Relaxed point defects in Sc2S3 (Fddd)

Each is one defect in a periodic cell, named by the atoms that it adds and removes. Nearby atoms may have rearranged, and its site needn't be the most stable one. Unless it was free, the lattice is the bulk crystal's, which may come from another functional.

Fe in place of one Sc atom (FeS36Sc23, charge -1, atomic moments summing to 3.8 μB), loosely relaxed in r2SCAN:
60
Lattice="0 -10.4178 0 0 -5.2089 11.0604 -11.1209 -5.2089 0" pbc="T T T"
Sc -6.506 -9.116 0.912
Sc -2.776 -3.896 0.9
S -10.136 -11.845 0.966
S -2.726 -11.758 0.979
S -6.538 -11.676 0.972
S -6.416 -6.553 0.966
S -2.844 -6.459 0.97
S -10.253 -6.416 0.966
Fe -10.131 -14.363 1.152
Sc -4.637 -11.714 2.715
S -8.278 -9.108 2.75
Sc -0.906 -6.529 2.672
Sc -8.365 -6.44 2.663
S -0.991 -3.91 2.743
S -8.351 -14.311 2.842
Sc -8.365 -11.744 2.779
Sc -0.908 -11.718 2.794
S -4.709 -9.109 2.758
S -0.824 -9.125 2.757
Sc -4.637 -6.507 2.819
S -4.56 -3.902 2.755
S -10.131 -16.876 4.539
S -10.254 -11.757 4.536
S -2.834 -11.764 4.539
S -6.428 -11.662 4.541
S -6.551 -6.56 4.539
S -2.707 -6.46 4.531
Sc -10.182 -14.315 4.612
Sc -6.514 -9.109 4.603
Sc -2.774 -3.903 4.609
Sc -8.341 -16.934 6.44
Sc -4.638 -11.713 6.434
Sc -0.917 -6.503 6.439
S -8.403 -14.373 6.521
S -4.57 -14.27 6.501
S -4.706 -9.161 6.508
S -8.296 -9.064 6.504
S -0.862 -9.061 6.511
S -0.978 -3.952 6.489
Sc -6.484 -14.332 8.243
Sc -2.789 -9.098 8.237
S -10.128 -16.925 8.29
S -6.563 -16.926 8.292
S -10.26 -11.716 8.292
S -6.418 -11.724 8.287
S -2.851 -11.704 8.28
Sc -10.206 -9.112 8.298
S -2.706 -6.507 8.28
Sc -10.197 -14.322 8.361
Sc -2.748 -14.317 8.353
Sc -6.524 -9.111 8.358
S -8.285 -14.384 10.081
S -4.698 -14.271 10.075
S -0.892 -14.344 10.056
Sc -4.631 -11.716 10.13
S -4.576 -9.157 10.075
S -8.396 -9.083 10.075
S -0.991 -9.037 10.075
Sc -8.363 -16.971 10.163
Sc -0.911 -6.443 10.158

Fe in place of one Sc atom (FeS36Sc23, charge +1, atomic moments summing to 3.7 μB), loosely relaxed in r2SCAN:
60
Lattice="0 -10.4178 0 0 -5.2089 11.0604 -11.1209 -5.2089 0" pbc="T T T"
Sc -6.477 -9.124 0.898
Sc -2.786 -3.894 0.904
S -10.172 -12.041 0.976
S -2.707 -11.756 0.984
S -6.562 -11.683 0.982
S -6.433 -6.557 0.973
S -2.837 -6.457 0.971
S -10.245 -6.195 0.983
Fe -10.331 -14.317 1.176
S -8.523 -14.314 2.627
Sc -4.637 -11.718 2.698
S -8.308 -9.115 2.724
S -0.892 -9.112 2.747
Sc -8.317 -6.539 2.709
Sc -0.971 -6.471 2.728
S -0.955 -3.897 2.739
Sc -8.322 -11.685 2.833
Sc -0.954 -11.746 2.845
S -4.702 -9.114 2.757
Sc -4.632 -6.507 2.804
S -4.562 -3.9 2.766
S -10.131 -16.872 4.53
S -10.26 -11.772 4.53
S -2.838 -11.761 4.545
S -6.436 -11.686 4.54
S -6.553 -6.543 4.528
Sc -6.483 -9.115 4.611
S -2.722 -6.464 4.555
Sc -2.778 -3.905 4.626
Sc -10.21 -14.322 4.683
Sc -8.339 -16.938 6.435
S -8.395 -14.365 6.476
S -4.541 -14.267 6.518
Sc -4.627 -11.711 6.46
S -4.682 -9.159 6.478
S -8.275 -9.068 6.479
S -0.87 -9.056 6.501
Sc -0.915 -6.48 6.459
S -0.97 -3.936 6.52
Sc -6.471 -14.327 8.237
Sc -2.793 -9.103 8.244
S -10.112 -16.929 8.295
S -6.529 -16.926 8.257
S -10.253 -11.725 8.303
S -6.418 -11.734 8.282
S -2.835 -11.703 8.3
Sc -10.149 -9.119 8.278
Sc -6.49 -9.124 8.333
S -2.71 -6.491 8.291
Sc -10.185 -14.325 8.357
Sc -2.739 -14.293 8.376
S -8.344 -9.087 10.037
Sc -8.289 -16.997 10.089
S -8.285 -14.411 10.082
S -4.69 -14.272 10.078
S -0.806 -14.346 10.136
Sc -4.638 -11.709 10.131
S -4.563 -9.151 10.08
S -0.969 -9.038 10.085
Sc -0.94 -6.461 10.118

Fe in place of one Sc atom (FeS36Sc23, charge +3, atomic moments summing to 3.6 μB), loosely relaxed in r2SCAN:
60
Lattice="0 -10.4178 0 0 -5.2089 11.0604 -11.1209 -5.2089 0" pbc="T T T"
Fe -10.199 -14.307 0.828
S -10.159 -11.987 0.946
Sc -6.48 -9.117 0.911
S -10.227 -6.238 0.947
Sc -2.78 -3.901 0.908
S -2.697 -11.75 0.98
S -6.567 -11.685 0.978
S -6.431 -6.552 0.982
S -2.837 -6.465 0.98
S -8.578 -14.323 2.566
S -0.694 -9.11 2.565
Sc -4.632 -11.713 2.703
S -8.307 -9.117 2.744
Sc -8.321 -6.549 2.712
Sc -0.953 -6.469 2.715
S -0.957 -3.898 2.746
Sc -8.318 -11.688 2.838
Sc -0.935 -11.749 2.831
S -4.705 -9.117 2.775
Sc -4.634 -6.506 2.823
S -4.555 -3.895 2.771
S -10.134 -16.879 4.536
S -10.257 -11.775 4.529
S -6.436 -11.69 4.549
S -2.828 -11.741 4.543
S -6.569 -6.545 4.548
Sc -6.494 -9.118 4.619
S -2.704 -6.471 4.551
Sc -2.774 -3.897 4.62
Sc -10.195 -14.326 4.655
Sc -8.352 -16.939 6.451
S -8.39 -14.371 6.475
S -4.556 -14.274 6.522
Sc -4.629 -11.714 6.454
S -4.708 -9.153 6.518
S -8.275 -9.079 6.549
S -0.874 -9.058 6.485
Sc -0.915 -6.488 6.452
S -0.984 -3.93 6.542
Sc -6.488 -14.326 8.246
S -10.131 -16.928 8.307
S -6.562 -16.95 8.303
Sc -10.189 -14.32 8.337
S -10.254 -11.713 8.305
S -6.421 -11.716 8.304
S -2.841 -11.718 8.308
Sc -10.194 -9.111 8.258
Sc -2.782 -9.105 8.25
S -2.702 -6.483 8.304
Sc -2.796 -14.303 8.357
Sc -6.464 -9.13 8.356
Sc -8.334 -16.931 10.131
S -8.296 -14.378 10.092
S -4.691 -14.285 10.087
S -4.577 -9.15 10.092
S -0.966 -9.055 10.085
Sc -0.928 -6.503 10.137
S -0.769 -14.333 10.217
Sc -4.633 -11.716 10.153
S -8.501 -9.099 10.212

Fe in place of one Sc atom (FeS36Sc23, charge -2, atomic moments summing to 3.2 μB), relaxed in r2SCAN:
60
Lattice="0 -10.4178 0 0 -5.2089 11.0604 -11.1209 -5.2089 0" pbc="T T T"
Sc -10.192 -14.325 0.91
Sc -6.532 -9.115 0.88
Sc -2.726 -3.913 0.884
S -10.154 -11.764 0.993
S -2.695 -11.772 0.971
S -6.574 -11.671 0.966
S -10.241 -6.466 0.99
S -6.425 -6.545 0.98
S -2.842 -6.479 0.974
Sc -4.639 -11.721 2.673
S -4.712 -9.116 2.749
Sc -8.332 -6.5 2.72
Sc -0.941 -6.523 2.724
S -4.555 -3.907 2.739
S -8.413 -14.32 2.766
Sc -8.339 -11.724 2.818
Sc -0.927 -11.72 2.821
S -8.278 -9.112 2.776
S -0.853 -9.118 2.765
Sc -4.628 -6.512 2.815
S -0.987 -3.91 2.787
S -2.856 -11.772 4.538
S -6.415 -11.682 4.54
S -6.541 -6.56 4.548
S -10.129 -16.898 4.552
S -10.257 -11.769 4.552
Sc -6.476 -9.118 4.617
S -2.724 -6.477 4.554
Sc -2.797 -3.922 4.618
Sc -10.194 -14.337 4.671
Sc -8.359 -16.898 6.467
S -8.391 -14.359 6.491
S -4.583 -14.273 6.514
Sc -4.633 -11.714 6.456
S -4.683 -9.156 6.515
S -8.257 -9.054 6.517
S -0.861 -9.066 6.5
Sc -0.892 -6.524 6.475
S -1.007 -3.952 6.51
Fe -10.171 -14.357 8.239
Sc -6.584 -14.291 8.25
Sc -10.196 -9.115 8.238
Sc -2.688 -9.148 8.248
S -10.157 -16.924 8.259
S -6.571 -16.897 8.309
S -2.845 -11.75 8.3
S -10.23 -11.715 8.271
S -6.424 -11.689 8.296
S -2.696 -6.54 8.3
Sc -2.796 -14.361 8.354
Sc -6.465 -9.078 8.358
Sc -8.423 -16.873 10.102
S -0.866 -14.399 10.083
S -8.325 -14.347 10.083
S -4.719 -14.275 10.072
Sc -4.637 -11.717 10.133
S -4.544 -9.162 10.079
S -0.946 -9.094 10.078
S -8.401 -9.043 10.08
Sc -0.851 -6.567 10.101

Fe in place of one Sc atom (FeS36Sc23, atomic moments summing to 2.9 μB), relaxed in r2SCAN:
60
Lattice="0 -10.4178 0 0 -5.2089 11.0604 -11.1209 -5.2089 0" pbc="T T T"
Sc -6.49 -9.117 0.91
Sc -2.773 -3.897 0.909
S -10.146 -11.998 0.975
S -2.71 -11.759 0.982
S -6.551 -11.674 0.972
S -6.428 -6.554 0.978
S -2.841 -6.458 0.972
S -10.245 -6.251 0.975
Fe -10.257 -14.342 1.068
S -8.497 -14.316 2.651
Sc -4.637 -11.716 2.704
S -8.294 -9.113 2.736
S -0.873 -9.116 2.737
Sc -8.346 -6.481 2.694
Sc -0.938 -6.52 2.703
S -0.967 -3.898 2.743
Sc -8.342 -11.719 2.808
Sc -0.93 -11.707 2.826
S -4.707 -9.112 2.764
Sc -4.631 -6.507 2.814
S -4.558 -3.902 2.768
S -10.131 -16.882 4.543
S -10.257 -11.777 4.537
S -2.836 -11.764 4.543
S -6.43 -11.679 4.542
S -6.556 -6.548 4.534
S -2.714 -6.462 4.548
Sc -10.213 -14.331 4.628
Sc -6.501 -9.113 4.608
Sc -2.766 -3.905 4.618
Sc -8.34 -16.926 6.442
S -8.398 -14.362 6.485
S -4.543 -14.27 6.524
Sc -4.627 -11.713 6.45
S -4.695 -9.16 6.498
S -8.283 -9.061 6.497
S -0.868 -9.058 6.502
Sc -0.917 -6.493 6.453
S -0.97 -3.942 6.523
Sc -6.478 -14.332 8.236
Sc -2.787 -9.093 8.245
S -10.126 -16.922 8.287
S -6.546 -16.931 8.28
Sc -10.189 -14.32 8.348
S -10.251 -11.715 8.294
S -6.416 -11.731 8.286
S -2.841 -11.7 8.3
Sc -10.168 -9.11 8.288
S -2.705 -6.491 8.295
Sc -2.739 -14.299 8.383
Sc -6.502 -9.121 8.351
Sc -8.335 -16.99 10.123
S -8.288 -14.406 10.083
S -4.694 -14.271 10.078
S -0.82 -14.348 10.131
Sc -4.636 -11.71 10.141
S -4.567 -9.151 10.081
S -8.375 -9.091 10.069
S -0.974 -9.041 10.081
Sc -0.914 -6.457 10.139

Fe in place of one Sc atom (FeS36Sc23, charge +2, atomic moments summing to 3 μB), loosely relaxed in r2SCAN:
60
Lattice="0 -10.4178 0 0 -5.2089 11.0604 -11.1209 -5.2089 0" pbc="T T T"
Fe -10.208 -14.311 0.882
Sc -6.473 -9.114 0.904
Sc -2.789 -3.895 0.904
S -10.151 -11.994 0.956
S -2.693 -11.751 0.984
S -6.568 -11.676 0.983
S -6.429 -6.551 0.983
S -2.835 -6.458 0.983
S -10.239 -6.227 0.955
S -8.569 -14.316 2.567
S -0.705 -9.115 2.571
Sc -4.629 -11.722 2.7
S -8.306 -9.121 2.74
Sc -8.315 -6.557 2.713
Sc -0.953 -6.457 2.716
S -0.955 -3.893 2.742
Sc -0.945 -11.758 2.84
Sc -8.315 -11.679 2.844
S -4.703 -9.122 2.777
Sc -4.635 -6.511 2.819
S -4.56 -3.906 2.775
S -10.126 -16.868 4.53
S -10.258 -11.777 4.53
S -6.434 -11.688 4.547
S -2.828 -11.74 4.546
S -6.567 -6.542 4.547
S -2.703 -6.468 4.547
Sc -6.489 -9.113 4.624
Sc -2.778 -3.897 4.624
Sc -10.191 -14.321 4.678
Sc -8.351 -16.942 6.462
S -8.383 -14.372 6.481
S -4.558 -14.271 6.519
Sc -4.631 -11.714 6.468
S -4.707 -9.155 6.518
S -8.279 -9.078 6.538
S -0.88 -9.056 6.487
Sc -0.915 -6.486 6.462
S -0.984 -3.932 6.533
S -6.546 -16.951 8.295
S -10.136 -16.928 8.307
Sc -10.19 -14.319 8.335
Sc -6.484 -14.334 8.253
S -10.247 -11.711 8.306
S -6.428 -11.728 8.302
S -2.834 -11.711 8.306
Sc -10.195 -9.112 8.257
Sc -2.789 -9.105 8.253
S -2.717 -6.487 8.295
Sc -2.783 -14.302 8.356
Sc -6.477 -9.136 8.358
Sc -8.326 -16.934 10.109
S -8.299 -14.381 10.09
S -4.686 -14.282 10.084
Sc -4.633 -11.717 10.144
S -4.578 -9.155 10.09
S -0.966 -9.054 10.084
Sc -0.937 -6.503 10.113
S -0.78 -14.34 10.193
S -8.485 -9.091 10.18

Fe in place of one Sc atom (FeS36Sc23, charge -3, atomic moments summing to 2.4 μB), loosely relaxed in r2SCAN:
60
Lattice="0 -10.4178 0 0 -5.2089 11.0604 -11.1209 -5.2089 0" pbc="T T T"
Sc -10.217 -14.329 0.915
Sc -6.545 -9.122 0.853
Sc -2.761 -3.893 0.893
S -10.164 -11.765 0.987
S -6.572 -11.672 0.966
S -2.722 -11.746 0.98
S -6.451 -6.556 0.968
S -10.252 -6.471 1
S -2.853 -6.472 0.99
S -8.423 -14.317 2.74
Sc -4.639 -11.714 2.686
S -4.737 -9.12 2.738
Sc -8.346 -6.498 2.73
Sc -0.941 -6.524 2.732
Sc -8.348 -11.722 2.806
Sc -0.941 -11.715 2.824
S -8.282 -9.11 2.756
S -0.857 -9.121 2.784
Sc -4.647 -6.52 2.817
S -4.574 -3.909 2.764
S -1.013 -3.911 2.795
S -10.149 -16.881 4.55
S -10.247 -11.748 4.549
S -6.425 -11.665 4.533
S -6.539 -6.559 4.541
S -2.853 -11.75 4.551
Sc -6.502 -9.099 4.62
S -2.725 -6.471 4.558
Sc -2.809 -3.908 4.632
Sc -10.184 -14.322 4.688
S -8.229 -14.344 6.328
Sc -4.641 -11.715 6.447
Sc -8.391 -16.867 6.498
S -4.578 -14.273 6.522
S -4.672 -9.163 6.512
S -8.269 -9.054 6.505
Sc -0.857 -6.522 6.484
S -1.005 -3.951 6.514
S -0.748 -9.075 6.598
Fe -9.808 -14.651 8.061
Sc -6.61 -14.314 8.239
Sc -10.201 -9.116 8.247
S -10.181 -16.961 8.309
S -6.572 -16.916 8.318
S -6.425 -11.695 8.293
S -2.859 -11.732 8.302
S -10.238 -11.646 8.282
Sc -6.485 -9.091 8.339
Sc -2.697 -9.131 8.282
S -2.691 -6.525 8.29
Sc -2.805 -14.342 8.357
S -8.385 -14.348 10.04
Sc -8.4 -16.888 10.128
S -0.896 -14.384 10.096
S -4.719 -14.264 10.076
Sc -4.647 -11.711 10.148
S -4.577 -9.155 10.073
S -1.017 -9.067 10.137
S -8.398 -9.037 10.09
Sc -0.857 -6.558 10.107

P in place of one S atom (PS35Sc24, charge +3), relaxed in r2SCAN:
60
Lattice="0 -10.4178 0 0 -5.2089 11.0604 -11.1209 -5.2089 0" pbc="T T T"
Sc -10.384 -14.3 0.676
Sc -6.456 -9.182 0.881
S -10.25 -6.394 0.932
Sc -2.797 -3.922 0.899
S -10.126 -11.817 0.975
S -2.725 -11.765 0.952
S -6.637 -11.739 1.017
S -6.46 -6.598 0.968
S -2.846 -6.483 0.955
Sc -4.606 -11.776 2.63
Sc -8.365 -6.736 2.62
S -0.769 -9.091 2.72
Sc -0.967 -6.484 2.698
S -4.599 -3.93 2.722
S -0.996 -3.891 2.733
Sc -0.923 -11.714 2.796
Sc -8.457 -11.614 2.828
S -8.311 -9.15 2.755
S -4.753 -9.195 2.793
Sc -4.621 -6.544 2.78
P -7.363 -13.852 4.405
S -10.054 -16.737 4.456
S -2.865 -11.766 4.503
S -6.587 -6.596 4.479
S -2.754 -6.476 4.525
S -6.527 -11.86 4.577
S -10.322 -11.705 4.557
Sc -6.505 -9.095 4.635
Sc -2.799 -3.906 4.567
Sc -10.347 -14.224 4.692
S -8.286 -14.268 6.329
Sc -8.322 -16.965 6.403
Sc -0.998 -6.477 6.441
S -4.597 -14.275 6.474
Sc -4.547 -11.729 6.501
S -4.727 -9.189 6.467
S -8.298 -9.08 6.468
S -0.883 -9.061 6.52
S -1.011 -3.928 6.461
S -10.111 -16.86 8.202
Sc -10.221 -9.102 8.157
Sc -2.832 -9.101 8.236
S -6.56 -16.947 8.255
Sc -6.409 -14.351 8.287
Sc -2.811 -14.336 8.278
S -6.407 -11.751 8.274
S -10.29 -11.707 8.262
S -2.826 -11.722 8.309
Sc -6.504 -9.15 8.342
S -2.769 -6.514 8.279
Sc -10.272 -14.27 8.418
S -8.273 -14.369 10.027
S -0.933 -14.343 9.998
Sc -8.351 -16.925 10.085
S -4.667 -14.307 10.091
Sc -4.642 -11.724 10.139
S -4.601 -9.166 10.072
S -8.457 -9.072 10.053
S -1.006 -9.066 10.067
Sc -0.976 -6.517 10.098

P in place of one S atom (PS35Sc24, charge +2, atomic moments summing to 0.6 μB), relaxed in r2SCAN:
60
Lattice="0 -10.4178 0 0 -5.2089 11.0604 -11.1209 -5.2089 0" pbc="T T T"
Sc -10.227 -14.429 0.467
Sc -6.446 -9.136 0.913
S -10.295 -6.54 0.89
Sc -2.831 -3.893 0.92
S -10.083 -11.859 0.982
S -6.594 -11.705 1.048
S -2.716 -11.728 1.023
S -6.455 -6.559 0.973
S -2.816 -6.459 0.988
Sc -8.38 -6.618 2.632
Sc -4.646 -11.709 2.733
Sc -0.909 -6.423 2.72
P -9.173 -14.31 2.765
Sc -0.903 -11.791 2.813
S -8.297 -9.105 2.764
S -4.681 -9.106 2.767
S -0.268 -9.107 2.765
Sc -4.642 -6.501 2.798
S -4.608 -3.896 2.764
S -0.988 -3.897 2.767
Sc -8.376 -11.589 2.899
S -2.817 -11.755 4.54
S -6.595 -6.515 4.482
S -2.718 -6.484 4.514
S -10.083 -16.772 4.555
S -10.298 -11.676 4.639
S -6.456 -11.66 4.562
Sc -6.449 -9.082 4.619
Sc -2.834 -3.904 4.609
Sc -10.227 -14.204 5.064
Sc -4.638 -11.703 6.446
Sc -8.296 -16.897 6.457
S -4.626 -14.264 6.48
S -4.676 -9.142 6.483
S -8.268 -9.03 6.463
Sc -1.015 -6.477 6.474
S -1.035 -3.926 6.473
S -8.368 -14.318 6.616
S -0.943 -9.067 6.62
Sc -10.211 -9.105 8.099
S -10.108 -16.921 8.296
S -6.523 -16.92 8.297
Sc -6.466 -14.312 8.297
Sc -2.847 -14.311 8.292
S -10.322 -11.711 8.298
S -6.419 -11.712 8.295
S -2.868 -11.713 8.297
Sc -6.463 -9.116 8.296
Sc -2.849 -9.11 8.301
S -2.798 -6.504 8.295
Sc -10.204 -14.316 8.49
S -0.945 -14.349 9.976
S -8.37 -9.098 9.973
Sc -8.299 -16.936 10.136
S -8.27 -14.385 10.135
S -4.677 -14.278 10.106
Sc -4.641 -11.715 10.144
S -4.626 -9.153 10.117
S -1.035 -9.073 10.115
Sc -1.019 -6.522 10.117

P in place of one S atom (PS35Sc24, charge +1), relaxed in r2SCAN:
60
Lattice="0 -10.4178 0 0 -5.2089 11.0604 -11.1209 -5.2089 0" pbc="T T T"
Sc -10.105 -14.256 0.913
S -10.08 -11.72 0.884
Sc -6.475 -9.13 0.928
S -2.928 -6.384 0.893
Sc -2.903 -3.784 0.854
S -6.504 -11.696 0.954
S -2.703 -11.659 1.028
S -6.462 -6.577 0.964
S -10.33 -6.372 1.039
Sc -1.046 -6.202 2.432
Sc -4.646 -11.681 2.736
Sc -8.348 -6.562 2.695
S -1.02 -3.784 2.749
S -8.327 -14.408 2.757
Sc -8.302 -11.784 2.756
S -8.286 -9.176 2.768
S -4.685 -9.089 2.775
Sc -4.675 -6.474 2.811
S -4.597 -3.857 2.762
Sc -0.946 -11.766 2.885
S -0.539 -8.577 3.1
P -10.542 -12.193 4.231
S -6.567 -6.583 4.549
S -2.755 -6.39 4.458
S -10.127 -17.014 4.573
S -6.459 -11.693 4.555
S -2.841 -11.725 4.57
Sc -6.484 -9.139 4.601
Sc -2.832 -3.889 4.637
Sc -9.949 -14.569 4.808
Sc -1.007 -6.585 6.425
Sc -8.28 -17.007 6.504
S -4.565 -14.275 6.526
Sc -4.653 -11.716 6.455
S -4.694 -9.166 6.504
S -8.291 -9.117 6.502
S -0.975 -4.014 6.482
S -8.323 -14.404 6.598
S -0.833 -9.153 6.567
Sc -10.209 -9.139 8.241
Sc -2.772 -9.139 8.234
S -10.103 -16.954 8.294
S -6.5 -16.968 8.292
Sc -6.435 -14.363 8.303
Sc -2.753 -14.326 8.35
S -10.29 -11.742 8.257
S -6.455 -11.749 8.274
S -2.866 -11.735 8.299
Sc -6.491 -9.155 8.329
S -2.738 -6.532 8.299
Sc -10.2 -14.35 8.418
Sc -8.3 -16.946 10.126
S -8.25 -14.381 10.103
S -4.655 -14.274 10.108
S -0.852 -14.347 10.116
Sc -4.694 -11.714 10.107
S -8.393 -9.097 10.078
S -4.611 -9.146 10.059
S -1.013 -9.048 10.123
Sc -0.929 -6.487 10.139

P in place of one S atom (PS35Sc24, atomic moments summing to 0.5 μB), relaxed in r2SCAN:
60
Lattice="0 -10.4178 0 0 -5.2089 11.0604 -11.1209 -5.2089 0" pbc="T T T"
Sc -10.193 -14.313 0.907
S -10.122 -11.76 0.947
S -6.516 -11.671 0.926
Sc -6.484 -9.113 0.902
S -2.861 -6.44 0.945
Sc -2.798 -3.882 0.9
S -2.719 -11.735 0.977
S -6.434 -6.555 0.963
S -10.269 -6.452 0.975
S -8.396 -14.336 2.745
Sc -4.64 -11.704 2.697
S -8.275 -9.119 2.747
Sc -8.345 -6.515 2.697
Sc -0.948 -6.434 2.654
Sc -8.305 -11.737 2.767
Sc -0.936 -11.69 2.815
S -4.698 -9.106 2.75
S -0.817 -9.041 2.804
Sc -4.639 -6.498 2.8
S -4.577 -3.891 2.752
S -1.004 -3.855 2.75
S -10.128 -16.901 4.547
S -2.85 -11.758 4.542
P -10.244 -11.737 4.546
S -6.422 -11.674 4.539
S -6.554 -6.561 4.536
S -2.735 -6.455 4.521
Sc -10.142 -14.361 4.641
Sc -6.486 -9.118 4.593
Sc -2.791 -3.901 4.603
Sc -8.337 -16.938 6.442
Sc -4.638 -11.712 6.441
Sc -0.984 -6.528 6.446
S -8.382 -14.381 6.52
S -4.575 -14.271 6.498
S -4.7 -9.155 6.495
S -8.286 -9.085 6.488
S -0.867 -9.083 6.503
S -0.991 -3.962 6.495
Sc -6.48 -14.33 8.244
Sc -10.2 -9.118 8.228
Sc -2.786 -9.114 8.23
S -10.13 -16.93 8.28
S -6.547 -16.937 8.277
Sc -10.198 -14.326 8.344
Sc -2.783 -14.326 8.336
S -10.278 -11.72 8.281
S -6.433 -11.722 8.279
S -2.849 -11.721 8.285
Sc -6.491 -9.121 8.335
S -2.749 -6.514 8.316
Sc -8.338 -16.935 10.125
S -8.278 -14.372 10.073
S -0.87 -14.368 10.07
S -4.689 -14.277 10.074
Sc -4.647 -11.719 10.119
S -4.584 -9.159 10.069
S -8.406 -9.077 10.066
S -0.996 -9.067 10.073
Sc -0.931 -6.509 10.133

P in place of one S atom (PS71Sc48, charge -1), relaxed in r2SCAN:
120
Lattice="-7.4139 -5.2089 11.0604 7.4139 -5.2089 11.0604 3.707 10.4178 11.0604" pbc="T T T"
Sc -0.911 -1.286 2.826
S 0.991 -1.26 4.553
Sc 0.928 1.347 4.606
Sc 2.774 -1.294 6.444
S -0.864 1.33 6.523
S 2.73 1.25 6.524
S -2.848 -1.303 8.296
S 1.002 -1.305 8.303
S 4.569 -1.306 8.298
S 0.866 3.908 8.318
Sc -2.78 -3.9 8.351
Sc 4.637 -3.906 8.351
Sc 0.928 1.307 8.353
S -0.866 -3.951 10.085
S 6.55 -3.957 10.079
S -4.69 -3.866 10.077
S 2.724 -3.865 10.083
S 2.846 1.255 10.085
S -0.986 1.353 10.087
S 2.719 6.557 10.08
Sc 2.793 -1.303 10.159
Sc -6.484 -3.908 11.982
Sc 0.929 -3.903 11.977
S 0.989 -1.351 12.043
S -2.826 -1.251 12.033
S 4.575 -1.25 12.041
Sc -2.784 1.296 11.983
Sc 4.641 1.296 11.986
S 4.693 3.865 12.038
S 0.868 3.954 12.044
Sc 0.929 6.511 11.977
S -4.687 -3.925 13.806
S -0.855 -3.906 13.825
S 2.715 -3.91 13.824
S 6.548 -3.923 13.808
Sc -0.934 -1.297 13.771
Sc 6.533 -1.307 13.818
S -0.99 1.306 13.83
S 2.848 1.306 13.828
S 6.414 1.321 13.829
Sc 2.782 3.908 13.77
S 2.711 6.509 13.826
Sc -0.926 -6.51 13.881
Sc -4.671 -1.319 13.901
Sc 2.8 -1.299 13.877
Sc -0.924 3.903 13.88
Sc 6.485 3.901 13.879
S -2.836 -6.557 15.615
S 4.576 -6.557 15.613
S 0.991 -6.463 15.612
S -2.704 -1.253 15.615
S 0.872 -1.349 15.609
P 8.317 -1.308 15.646
S 4.674 -1.249 15.621
S 4.57 3.863 15.614
S 0.989 3.954 15.616
Sc 0.931 -3.902 15.675
Sc -2.785 1.297 15.671
Sc 4.639 1.298 15.679
Sc 0.932 6.513 15.675
Sc 2.788 -6.508 17.511
Sc -0.922 -1.299 17.495
Sc 6.518 -1.313 17.469
Sc 2.784 3.905 17.511
S 2.722 -3.951 17.571
S -0.859 -3.858 17.573
S -0.986 1.261 17.572
S 2.836 1.35 17.573
S 6.417 1.27 17.581
S -4.569 1.352 17.574
S 2.723 6.464 17.572
S -0.864 6.558 17.57
S 6.55 6.557 17.576
Sc -2.784 -3.909 19.302
Sc 4.647 -3.89 19.298
Sc 0.925 1.302 19.303
Sc 8.334 1.291 19.296
Sc 4.636 6.513 19.307
S 1.003 -6.513 19.356
Sc 0.933 -3.91 19.416
S -2.705 -1.3 19.357
S 0.859 -1.302 19.358
S 4.697 -1.301 19.369
Sc -2.78 1.3 19.41
Sc 4.636 1.285 19.408
S -2.848 3.907 19.359
S 0.996 3.908 19.358
S 4.562 3.906 19.362
S 8.413 3.906 19.357
S 2.844 -3.955 21.144
S -0.983 -3.859 21.143
S -0.867 1.257 21.144
S 6.548 1.259 21.143
S 2.716 1.352 21.144
Sc 2.789 -6.514 21.226
Sc -0.925 -1.303 21.208
Sc 6.486 -1.302 21.196
Sc 2.781 3.907 21.209
Sc 10.194 3.904 21.209
Sc 0.925 1.304 23.041
S 0.984 -6.568 23.079
S 0.869 -1.254 23.102
S 4.701 -1.346 23.105
S -2.838 3.945 23.097
S 0.99 3.859 23.103
S 8.402 3.856 23.102
S 4.577 3.953 23.102
Sc 2.788 -1.309 24.832
Sc -0.934 3.919 24.842
Sc 6.492 3.908 24.834
S 2.855 -3.89 24.883
S -0.855 1.3 24.888
S 2.711 1.305 24.89
S 6.559 1.302 24.889
S 0.99 -1.253 26.673
S 4.579 -1.348 26.677
Sc 0.924 1.303 26.737
Sc 2.782 -1.303 28.568
S 2.723 1.256 28.63
Sc 4.636 1.304 30.365

Ca in place of one Sc atom (CaS36Sc23, charge +1), relaxed in r2SCAN:
60
Lattice="0 -10.4178 0 0 -5.2089 11.0604 -11.1209 -5.2089 0" pbc="T T T"
Sc -10.192 -14.292 0.9
S -10.093 -11.731 0.922
S -10.301 -6.441 0.894
S -2.82 -6.435 0.938
S -6.495 -11.742 1.012
S -2.797 -11.705 1.033
Sc -6.347 -9.163 0.981
S -6.385 -6.593 0.968
Sc -2.918 -3.866 0.954
Sc -8.365 -6.544 2.611
S -8.227 -9.151 2.742
S -0.89 -9.109 2.726
Sc -0.912 -6.466 2.673
S -1.027 -3.892 2.735
S -8.458 -14.352 2.815
Sc -8.349 -11.755 2.817
Sc -4.637 -11.759 2.78
Sc -0.933 -11.741 2.805
S -4.6 -9.144 2.823
Sc -4.569 -6.533 2.77
S -4.641 -3.922 2.823
S -6.488 -6.603 4.447
S -10.109 -16.958 4.481
S -10.251 -11.831 4.549
S -2.701 -6.456 4.514
Sc -10.356 -14.39 4.608
S -2.828 -11.779 4.569
S -6.46 -11.742 4.582
Sc -6.426 -9.219 4.555
Sc -2.793 -3.915 4.595
Sc -8.105 -6.819 6.215
Sc -0.966 -6.475 6.423
S -0.981 -3.864 6.448
S -4.591 -14.288 6.492
Sc -4.635 -11.734 6.458
S -8.287 -9.228 6.462
S -4.733 -9.187 6.499
S -0.939 -8.97 6.541
S -8.694 -14.907 6.845
S -9.777 -16.432 7.938
S -6.464 -17.048 8.249
Sc -10.239 -9.101 8.163
Sc -2.837 -9.031 8.229
Sc -6.335 -14.44 8.336
Sc -2.747 -14.239 8.292
S -6.444 -11.832 8.282
S -2.84 -11.661 8.275
S -10.352 -11.472 8.29
Sc -6.504 -9.222 8.345
S -2.779 -6.416 8.252
Ca -10.243 -13.982 8.824
S -0.863 -14.196 10.039
S -8.474 -8.995 10.005
S -4.574 -14.297 10.103
Sc -4.622 -11.724 10.127
S -4.673 -9.184 10.087
Sc -8.157 -16.913 10.174
S -8.023 -14.414 10.208
S -1.26 -8.911 10.202
Sc -1.119 -6.345 10.176
